Relaxed point defects in Sm2Mo2C3 (P21/c)

Each is one defect in a periodic cell, named by the atoms that it adds and removes. Nearby atoms may have rearranged, and its site needn't be the most stable one. Unless it was free, the lattice is the bulk crystal's, which may come from another functional.

One C vacancy (C23Mo16Sm16, net moment 0.6 μB), relaxed in r2SCAN:
55
Lattice="5.9848 -6.5855 -0.001 5.9848 6.5855 -0.001 -10.4502 0 10.9509" pbc="T T T"
C 8.764 -1.496 0.063
C 2.651 -1.448 0.081
Sm 0.773 1.445 0.984
Sm 6.748 1.476 1.056
Mo 3.568 -0.005 1.275
Mo 9.556 0.006 1.291
Sm 3.979 -3.313 1.491
C -0.607 -0.803 1.534
C 5.35 -0.814 1.492
Sm 4 3.302 1.491
Mo 7.25 -1.657 1.618
Mo 1.245 -1.678 1.695
C 1.721 -3.373 2.727
C 8.056 -0.087 2.743
C 1.709 3.225 2.687
C 2.072 -0.089 2.759
Mo 2.533 -4.987 3.79
Mo 2.526 1.611 3.776
C 4.396 -4.114 3.948
Sm -0.23 0.015 3.966
Sm 5.769 -0.001 3.96
C 4.397 2.453 3.954
Mo 0.207 3.28 4.147
Mo 0.211 -3.326 4.176
Sm 3.008 -1.852 4.473
Sm 3.015 4.716 4.463
C 1.098 -4.792 5.389
C 1.076 1.803 5.367
C 0.431 -1.82 5.575
C 0.474 4.779 5.57
Sm -1.464 -4.761 6.492
Sm -1.498 1.871 6.467
Mo 1.339 -3.288 6.807
Mo 1.318 3.3 6.781
C -2.861 -2.504 6.99
Sm -4.217 -0.037 6.975
Sm 1.721 0 6.996
C -2.864 4.139 6.976
Mo -0.991 5.001 7.148
Mo -0.988 -1.638 7.159
C -0.621 0.05 8.239
C -6.422 0.068 8.218
C -0.208 3.361 8.228
C -0.164 -3.237 8.274
Mo -5.728 1.678 9.321
Mo 0.209 1.686 9.302
Sm -2.497 -3.287 9.44
C 2.106 0.838 9.421
Sm -2.5 3.352 9.43
Mo -8.05 0.039 9.605
Mo -2.106 0.004 9.685
Sm -5.289 -1.503 9.955
Sm 0.748 -1.425 9.963
C -7.198 1.529 10.814
C -1.363 1.524 10.832
